Relaxed structures: AgAu11Zn6Ga12

A second Ag atom was put on Au sites at different distances from the first, in Ag-doped Au2ZnGa2. All runs used one cell of 30 atoms, in which the atoms and the lattice relaxed.

AgAu11Zn6Ga12 (P31m), relaxed in r2SCAN:
{"group": "P31m", "cell": {"a": 6.995, "c": 13.174}, "sites": [["Ag", "1a", 0, 0, 0.1467], ["Au", "1a", 0, 0, 0.3542], ["Au", "2b", "1/3", "2/3", 0.1447], ["Au", "2b", "1/3", "2/3", 0.3561], ["Au", "3c", 0, 0.6668, 0.6444], ["Au", "3c", 0, 0.6672, 0.8545], ["Ga", "1a", 0, 0, 0.5598], ["Ga", "1a", 0, 0, 0.9419], ["Ga", "2b", "1/3", "2/3", 0.5601], ["Ga", "2b", "1/3", "2/3", 0.9391], ["Ga", "3c", 0, 0.6652, 0.0583], ["Ga", "3c", 0, 0.6678, 0.4404], ["Zn", "3c", 0, 0.3333, 0.7496], ["Zn", "3c", 0, 0.3363, 0.2519]]}

AgAu11Zn6Ga12 (P31m), relaxed in PBEsol:
{"group": "P31m", "cell": {"a": 6.966, "c": 13.096}, "sites": [["Ag", "1a", 0, 0, 0.8534], ["Au", "1a", 0, 0, 0.6459], ["Au", "2b", "1/3", "2/3", 0.6443], ["Au", "2b", "1/3", "2/3", 0.8551], ["Au", "3c", 0, 0.3327, 0.1455], ["Au", "3c", 0, 0.3332, 0.3553], ["Ga", "1a", 0, 0, 0.0588], ["Ga", "1a", 0, 0, 0.4396], ["Ga", "2b", "1/3", "2/3", 0.0613], ["Ga", "2b", "1/3", "2/3", 0.4394], ["Ga", "3c", 0, 0.3324, 0.5603], ["Ga", "3c", 0, 0.3341, 0.9407], ["Zn", "3c", 0, 0.6645, 0.7486], ["Zn", "3c", 0, 0.6666, 0.2503]]}

AgAu5Zn3Ga6 (P-62m), close pair, relaxed in r2SCAN:
{"group": "P-62m", "cell": {"a": 6.992, "c": 13.206}, "sites": [["Ag", "2e", 0, 0, 0.3976], ["Au", "4h", "1/3", "2/3", 0.394], ["Au", "6i", 0, 0.3324, 0.1047], ["Ga", "2e", 0, 0, 0.1923], ["Ga", "4h", "1/3", "2/3", 0.1888], ["Ga", "6i", 0, 0.3338, 0.3079], ["Zn", "3f", 0, 0.6666, 0], ["Zn", "3g", 0, 0.6601, 0.5]]}

AgAu5Zn3Ga6 (P-62m), close pair, relaxed in PBEsol:
{"group": "P-62m", "cell": {"a": 6.962, "c": 13.12}, "sites": [["Ag", "2e", 0, 0, 0.1025], ["Au", "4h", "1/3", "2/3", 0.1057], ["Au", "6i", 0, 0.6676, 0.3953], ["Ga", "2e", 0, 0, 0.3085], ["Ga", "4h", "1/3", "2/3", 0.3115], ["Ga", "6i", 0, 0.6668, 0.1909], ["Zn", "3f", 0, 0.338, 0], ["Zn", "3g", 0, 0.3337, 0.5]]}

AgAu5Zn3Ga6 (P31m), middle pair, relaxed in r2SCAN:
{"group": "P31m", "cell": {"a": 6.989, "c": 13.218}, "sites": [["Ag", "2b", "1/3", "2/3", 0.8532], ["Au", "1a", 0, 0, 0.643], ["Au", "1a", 0, 0, 0.855], ["Au", "2b", "1/3", "2/3", 0.6451], ["Au", "3c", 0, 0.3336, 0.3557], ["Au", "3c", 0, 0.3337, 0.1465], ["Ga", "1a", 0, 0, 0.0618], ["Ga", "1a", 0, 0, 0.4397], ["Ga", "2b", "1/3", "2/3", 0.0591], ["Ga", "2b", "1/3", "2/3", 0.4402], ["Ga", "3c", 0, 0.3317, 0.9438], ["Ga", "3c", 0, 0.3346, 0.5591], ["Zn", "3c", 0, 0.6665, 0.2508], ["Zn", "3c", 0, 0.6697, 0.7459]]}

AgAu5Zn3Ga6 (P31m), middle pair, relaxed in PBEsol:
{"group": "P31m", "cell": {"a": 6.96, "c": 13.127}, "sites": [["Ag", "2b", "1/3", "2/3", 0.1467], ["Au", "1a", 0, 0, 0.145], ["Au", "1a", 0, 0, 0.3563], ["Au", "2b", "1/3", "2/3", 0.3546], ["Au", "3c", 0, 0.6662, 0.8537], ["Au", "3c", 0, 0.6665, 0.6445], ["Ga", "1a", 0, 0, 0.5607], ["Ga", "1a", 0, 0, 0.9381], ["Ga", "2b", "1/3", "2/3", 0.5604], ["Ga", "2b", "1/3", "2/3", 0.9403], ["Ga", "3c", 0, 0.6657, 0.44], ["Ga", "3c", 0, 0.6674, 0.0579], ["Zn", "3c", 0, 0.3311, 0.253], ["Zn", "3c", 0, 0.3333, 0.7494]]}

AgAu5Zn3Ga6 (C2/m), far pair, relaxed in r2SCAN:
{"group": "C2/m", "cell": {"a": 6.991, "b": 12.096, "c": 13.217, "beta": 90.01}, "sites": [["Ag", "4i", 0.1649, 0.5, 0.1475], ["Au", "4i", 0.1664, 0.5, 0.3542], ["Au", "8j", 0.1668, 0.1664, 0.3562], ["Au", "8j", 0.1672, 0.1664, 0.1457], ["Ga", "4i", 0.1652, 0.5, 0.5592], ["Ga", "4i", 0.1689, 0.5, 0.9442], ["Ga", "8j", 0.1656, 0.1673, 0.9408], ["Ga", "8j", 0.1671, 0.1661, 0.5597], ["Zn", "4i", 0.0025, 0, 0.252], ["Zn", "8j", 0.0016, 0.3316, 0.7476]]}

AgAu5Zn3Ga6 (C2/m), far pair, relaxed in PBEsol:
{"group": "C2/m", "cell": {"a": 6.962, "b": 12.05, "c": 13.126, "beta": 90.01}, "sites": [["Ag", "4i", 0.1651, 0, 0.3527], ["Au", "4i", 0.1665, 0, 0.1458], ["Au", "8j", 0.1668, 0.3335, 0.1442], ["Au", "8j", 0.1672, 0.3337, 0.3544], ["Ga", "4i", 0.1655, 0, 0.94], ["Ga", "4i", 0.168, 0, 0.5571], ["Ga", "8j", 0.1661, 0.333, 0.5601], ["Ga", "8j", 0.1671, 0.3338, 0.9396], ["Zn", "4i", 0.0017, 0.5, 0.2486], ["Zn", "8j", 0.001, 0.168, 0.7518]]}
